Relaxed structures from a DFT study of these cases:
- Sn on Ni's site in NiAl (Pm-3m)
- Sn on Al's site in NiAl (Pm-3m)

They can include metastable forms and reference structures, such as a clean host or a free molecule. Learned potentials proposed many of the starting structures, and made any amorphous part.

A periodic cell (Al108Ni107Sn), relaxed in r2SCAN:
216
Lattice="8.5921 8.5921 8.5921 -8.5921 8.5921 -8.5921 -8.5921 -8.5921 8.5921" pbc="T T T"
Al -7.046 7.046 -7.046
Ni -8.592 5.714 -5.714
Ni -5.681 5.681 -5.681
Ni -5.714 8.592 -5.714
Al -10.022 4.287 -4.287
Al -7.162 4.287 -4.287
Al -4.296 4.296 -4.296
Al -7.161 7.161 -4.282
Al -4.287 7.162 -4.287
Al -4.287 10.022 -4.287
Ni -11.455 2.862 -2.862
Ni -8.592 2.859 -2.859
Ni -5.73 2.862 -2.862
Ni -2.911 2.911 -2.911
Ni -8.592 5.729 -2.865
Ni -5.73 5.73 -2.862
Ni -2.862 5.73 -2.862
Ni -5.729 8.592 -2.865
Ni -2.859 8.592 -2.859
Ni -2.862 11.455 -2.862
Al -1.546 1.546 -1.546
Al -12.874 1.431 -1.431
Al -10.021 1.432 -1.432
Al -7.163 1.432 -1.432
Al -4.31 1.431 -1.431
Al -10.023 4.296 -1.43
Al -7.162 4.296 -1.43
Al -4.305 4.305 -1.43
Al -1.431 4.31 -1.431
Al -7.16 7.16 -1.429
Al -4.296 7.162 -1.43
Al -1.432 7.163 -1.432
Al -4.296 10.023 -1.43
Al -1.432 10.021 -1.432
Al -1.431 12.874 -1.431
Ni -14.353 0 0
Ni -11.442 0 0
Ni -8.592 0 0
Ni -5.742 0 0
Ni -2.832 0 0
Sn 0 0 0
Ni 0 2.832 0
Ni -11.457 2.863 0
Ni -8.592 2.864 0
Ni -5.727 2.863 0
Ni -2.878 2.878 0
Ni -8.592 5.728 0
Ni -5.733 5.733 0
Ni -2.863 5.727 0
Ni 0 5.742 0
Ni -5.728 8.592 0
Ni -2.864 8.592 0
Ni 0 8.592 0
Ni 0 11.442 0
Ni -2.863 11.457 0
Ni 0 14.353 0
Al -12.874 -1.431 1.431
Al -10.021 -1.432 1.432
Al -7.163 -1.432 1.432
Al -4.31 -1.431 1.431
Al -12.874 1.431 1.431
Al -10.021 1.432 1.432
Al -7.163 1.432 1.432
Al -4.31 1.431 1.431
Al -10.023 4.296 1.43
Al -7.162 4.296 1.43
Al -4.305 4.305 1.43
Al -1.431 4.31 1.431
Al 1.431 4.31 1.431
Al -7.16 7.16 1.429
Al -4.296 7.162 1.43
Al -1.432 7.163 1.432
Al 1.432 7.163 1.432
Al -4.296 10.023 1.43
Al -1.432 10.021 1.432
Al 1.432 10.021 1.432
Al -1.431 12.874 1.431
Al 1.431 12.874 1.431
Al -1.546 -1.546 1.546
Al -1.546 1.546 1.546
Al 1.546 1.546 1.546
Ni 0 0 2.832
Ni -11.455 -2.862 2.862
Ni -8.592 -2.859 2.859
Ni -5.73 -2.862 2.862
Ni -2.911 -2.911 2.911
Ni -11.457 0 2.863
Ni -8.592 0 2.864
Ni -5.727 0 2.863
Ni -2.878 0 2.878
Ni -11.455 2.862 2.862
Ni -8.592 2.859 2.859
Ni -5.73 2.862 2.862
Ni -2.911 2.911 2.911
Ni 0 2.878 2.878
Ni 2.911 2.911 2.911
Ni -8.592 5.729 2.865
Ni -5.73 5.73 2.862
Ni -2.862 5.73 2.862
Ni 0 5.727 2.863
Ni 2.862 5.73 2.862
Ni -5.729 8.592 2.865
Ni -2.859 8.592 2.859
Ni 0 8.592 2.864
Ni 2.859 8.592 2.859
Ni -2.862 11.455 2.862
Ni 0 11.457 2.863
Ni 2.862 11.455 2.862
Al -10.022 -4.287 4.287
Al -7.162 -4.287 4.287
Al -4.296 -4.296 4.296
Al -10.023 -1.43 4.296
Al -7.162 -1.43 4.296
Al -4.305 -1.43 4.305
Al -1.431 -1.431 4.31
Al -10.023 1.43 4.296
Al -7.162 1.43 4.296
Al -4.305 1.43 4.305
Al -1.431 1.431 4.31
Al 1.431 1.431 4.31
Al -10.022 4.287 4.287
Al -7.162 4.287 4.287
Al -4.296 4.296 4.296
Al -1.43 4.305 4.305
Al 1.43 4.305 4.305
Al 4.296 4.296 4.296
Al -7.161 7.161 4.282
Al -4.287 7.162 4.287
Al -1.43 7.162 4.296
Al 1.43 7.162 4.296
Al 4.287 7.162 4.287
Al -4.287 10.022 4.287
Al -1.43 10.023 4.296
Al 1.43 10.023 4.296
Al 4.287 10.022 4.287
Ni -8.592 -5.714 5.714
Ni -5.681 -5.681 5.681
Ni -8.592 -2.865 5.729
Ni -5.73 -2.862 5.73
Ni -2.862 -2.862 5.73
Ni -8.592 0 5.728
Ni -5.733 0 5.733
Ni -2.863 0 5.727
Ni 0 0 5.742
Ni -8.592 2.865 5.729
Ni -5.73 2.862 5.73
Ni -2.862 2.862 5.73
Ni 0 2.863 5.727
Ni 2.862 2.862 5.73
Ni -8.592 5.714 5.714
Ni -5.681 5.681 5.681
Ni -2.862 5.73 5.73
Ni 0 5.733 5.733
Ni 2.862 5.73 5.73
Ni 5.681 5.681 5.681
Ni -5.714 8.592 5.714
Ni -2.865 8.592 5.729
Ni 0 8.592 5.728
Ni 2.865 8.592 5.729
Ni 5.714 8.592 5.714
Al -7.046 -7.046 7.046
Al -7.046 7.046 7.046
Al 7.046 7.046 7.046
Al -7.161 -4.282 7.161
Al -4.287 -4.287 7.162
Al -7.16 -1.429 7.16
Al -4.296 -1.43 7.162
Al -1.432 -1.432 7.163
Al -7.16 1.429 7.16
Al -4.296 1.43 7.162
Al -1.432 1.432 7.163
Al 1.432 1.432 7.163
Al -7.161 4.282 7.161
Al -4.287 4.287 7.162
Al -1.43 4.296 7.162
Al 1.43 4.296 7.162
Al 4.287 4.287 7.162
Al -4.282 7.161 7.161
Al -1.429 7.16 7.16
Al 1.429 7.16 7.16
Al 4.282 7.161 7.161
Ni -5.714 -5.714 8.592
Ni -5.729 -2.865 8.592
Ni -2.859 -2.859 8.592
Ni -5.728 0 8.592
Ni -2.864 0 8.592
Ni 0 0 8.592
Ni -5.729 2.865 8.592
Ni -2.859 2.859 8.592
Ni 0 2.864 8.592
Ni 2.859 2.859 8.592
Ni -5.714 5.714 8.592
Ni -2.865 5.729 8.592
Ni 0 5.728 8.592
Ni 2.865 5.729 8.592
Ni 5.714 5.714 8.592
Al -4.287 -4.287 10.022
Al -4.296 -1.43 10.023
Al -1.432 -1.432 10.021
Al -4.296 1.43 10.023
Al -1.432 1.432 10.021
Al 1.432 1.432 10.021
Al -4.287 4.287 10.022
Al -1.43 4.296 10.023
Al 1.43 4.296 10.023
Al 4.287 4.287 10.022
Ni 0 0 11.442
Ni -2.862 -2.862 11.455
Ni -2.863 0 11.457
Ni -2.862 2.862 11.455
Ni 0 2.863 11.457
Ni 2.862 2.862 11.455
Al -1.431 -1.431 12.874
Al -1.431 1.431 12.874
Al 1.431 1.431 12.874
Ni 0 0 14.353

A periodic cell (Al107Ni108Sn), relaxed in r2SCAN:
216
Lattice="8.5921 8.5921 8.5921 -8.5921 8.5921 -8.5921 -8.5921 -8.5921 8.5921" pbc="T T T"
Ni -8.597 5.722 -5.723
Ni -5.723 5.722 -5.723
Ni -5.681 8.545 -5.681
Al -7.16 4.294 -4.293
Al -7.16 7.15 -4.286
Al -4.283 7.147 -4.283
Al -4.286 10.024 -4.286
Ni -8.591 2.863 -2.864
Ni -5.729 2.863 -2.864
Ni -8.592 5.722 -2.858
Ni -5.729 5.722 -2.858
Ni -2.864 5.728 -2.864
Ni -5.723 8.587 -2.858
Ni -2.858 8.593 -2.858
Ni -2.858 11.456 -2.858
Al -7.16 1.432 -1.429
Al -10.021 4.297 -1.433
Al -7.16 4.292 -1.428
Al -4.299 4.297 -1.433
Al -1.445 4.309 -1.445
Al -7.16 7.157 -1.43
Al -4.295 7.16 -1.429
Al -1.433 7.163 -1.433
Al -4.293 10.024 -1.43
Al -1.428 10.024 -1.428
Al -1.433 12.885 -1.433
Ni -8.598 0.001 0.001
Ni -5.722 0.001 0.001
Ni -11.45 2.869 -0.005
Ni -8.598 2.863 0.001
Ni -5.722 2.863 0.001
Ni -2.87 2.869 -0.005
Ni -0.047 2.911 -0.047
Ni -8.591 5.728 0.001
Ni -5.729 5.728 0.001
Ni -2.87 5.734 0
Ni -0.005 5.734 -0.005
Ni -5.729 8.593 -0.006
Ni -2.864 8.593 0.001
Ni 0.001 8.586 0.001
Ni -2.864 11.455 0.001
Ni 0.001 11.462 0.001
Ni -0.005 14.314 -0.005
Al -7.16 -1.429 1.432
Al -12.844 1.432 1.432
Al -10.021 1.432 1.432
Al -7.16 1.432 1.432
Al -4.299 1.432 1.432
Al -1.477 1.432 1.432
Sn 1.432 1.432 1.432
Al -10.022 4.299 1.432
Al -7.16 4.293 1.432
Al -4.298 4.299 1.432
Al -1.442 4.306 1.432
Al 1.432 4.341 1.432
Al -7.16 7.163 1.432
Al -4.3 7.164 1.432
Al -1.435 7.162 1.432
Al 1.432 7.163 1.432
Al -4.299 10.024 1.432
Al -1.429 10.024 1.432
Al 1.432 10.024 1.432
Al -1.435 12.886 1.432
Al 1.432 12.885 1.432
Al 1.432 15.708 1.432
Ni -8.591 -2.864 2.863
Ni -5.729 -2.864 2.863
Ni -11.45 -0.005 2.869
Ni -8.598 0.001 2.863
Ni -5.722 0.001 2.863
Ni -2.87 -0.005 2.869
Ni -0.047 -0.047 2.911
Ni -11.45 2.869 2.869
Ni -8.598 2.863 2.863
Ni -5.722 2.863 2.863
Ni -2.87 2.869 2.869
Ni -0.047 2.911 2.911
Ni 2.911 2.911 2.911
Ni -8.591 5.728 2.863
Ni -5.729 5.728 2.863
Ni -2.87 5.734 2.864
Ni -0.005 5.734 2.869
Ni 2.869 5.734 2.869
Ni -5.729 8.593 2.87
Ni -2.864 8.593 2.863
Ni 0.001 8.586 2.863
Ni 2.863 8.586 2.863
Ni -2.864 11.455 2.863
Ni 0.001 11.462 2.863
Ni 2.863 11.462 2.863
Al -7.16 -4.293 4.294
Al -10.021 -1.433 4.297
Al -7.16 -1.428 4.292
Al -4.299 -1.433 4.297
Al -1.445 -1.445 4.309
Al -10.022 1.432 4.299
Al -7.16 1.432 4.293
Al -4.298 1.432 4.299
Al -1.442 1.432 4.306
Al 1.432 1.432 4.341
Al -10.021 4.297 4.297
Al -7.16 4.292 4.292
Al -4.299 4.297 4.297
Al -1.445 4.309 4.309
Al 1.432 4.306 4.306
Al 4.309 4.309 4.309
Al -7.16 7.157 4.294
Al -4.295 7.16 4.293
Al -1.433 7.163 4.297
Al 1.432 7.162 4.299
Al 4.297 7.163 4.297
Al -4.293 10.024 4.294
Al -1.428 10.024 4.292
Al 1.432 10.024 4.293
Al 4.292 10.024 4.292
Al -1.433 12.885 4.297
Al 4.297 12.885 4.297
Ni -8.597 -5.723 5.722
Ni -5.723 -5.723 5.722
Ni -8.592 -2.858 5.722
Ni -5.729 -2.858 5.722
Ni -2.864 -2.864 5.728
Ni -8.591 0.001 5.728
Ni -5.729 0.001 5.728
Ni -2.87 0 5.734
Ni -0.005 -0.005 5.734
Ni -8.591 2.863 5.728
Ni -5.729 2.863 5.728
Ni -2.87 2.864 5.734
Ni -0.005 2.869 5.734
Ni 2.869 2.869 5.734
Ni -8.592 5.722 5.722
Ni -5.729 5.722 5.722
Ni -2.864 5.728 5.728
Ni 0 5.734 5.734
Ni 2.864 5.734 5.734
Ni 5.728 5.728 5.728
Ni -5.723 8.587 5.722
Ni -2.858 8.593 5.722
Ni 0.001 8.593 5.728
Ni 2.863 8.593 5.728
Ni 5.722 8.593 5.722
Ni -2.858 11.456 5.722
Ni 5.722 11.456 5.722
Al -7.16 -4.286 7.15
Al -4.283 -4.283 7.147
Al -7.16 7.15 7.15
Al -4.283 7.147 7.147
Al 7.147 7.147 7.147
Al -4.286 10.024 7.15
Al 7.15 10.024 7.15
Al -7.16 -1.43 7.157
Al -4.295 -1.429 7.16
Al -1.433 -1.433 7.163
Al -7.16 1.432 7.163
Al -4.3 1.432 7.164
Al -1.435 1.432 7.162
Al 1.432 1.432 7.163
Al -7.16 4.294 7.157
Al -4.295 4.293 7.16
Al -1.433 4.297 7.163
Al 1.432 4.299 7.162
Al 4.297 4.297 7.163
Al -1.429 7.16 7.16
Al 1.432 7.164 7.164
Al 4.293 7.16 7.16
Al -1.43 10.024 7.157
Al 4.294 10.024 7.157
Ni -5.681 -5.681 8.545
Ni -5.681 8.545 8.545
Ni 8.545 8.545 8.545
Ni -5.723 -2.858 8.587
Ni -2.858 -2.858 8.593
Ni -5.729 -0.006 8.593
Ni -2.864 0.001 8.593
Ni 0.001 0.001 8.586
Ni -5.729 2.87 8.593
Ni -2.864 2.863 8.593
Ni 0.001 2.863 8.586
Ni 2.863 2.863 8.586
Ni -5.723 5.722 8.587
Ni -2.858 5.722 8.593
Ni 0.001 5.728 8.593
Ni 2.863 5.728 8.593
Ni 5.722 5.722 8.593
Ni -2.858 8.587 8.587
Ni 5.722 8.587 8.587
Al -4.286 -4.286 10.024
Al -4.293 -1.43 10.024
Al -1.428 -1.428 10.024
Al -4.299 1.432 10.024
Al -1.429 1.432 10.024
Al 1.432 1.432 10.024
Al -4.293 4.294 10.024
Al -1.428 4.292 10.024
Al 1.432 4.293 10.024
Al 4.292 4.292 10.024
Al -4.286 7.15 10.024
Al 7.15 7.15 10.024
Al -1.43 7.157 10.024
Al 4.294 7.157 10.024
Ni -2.858 -2.858 11.456
Ni -2.864 0.001 11.455
Ni 0.001 0.001 11.462
Ni -2.864 2.863 11.455
Ni 0.001 2.863 11.462
Ni 2.863 2.863 11.462
Ni -2.858 5.722 11.456
Ni 5.722 5.722 11.456
Al -1.433 -1.433 12.885
Al -1.435 1.432 12.886
Al 1.432 1.432 12.885
Al -1.433 4.297 12.885
Al 4.297 4.297 12.885
Ni -0.005 -0.005 14.314
Al 1.432 1.432 15.708
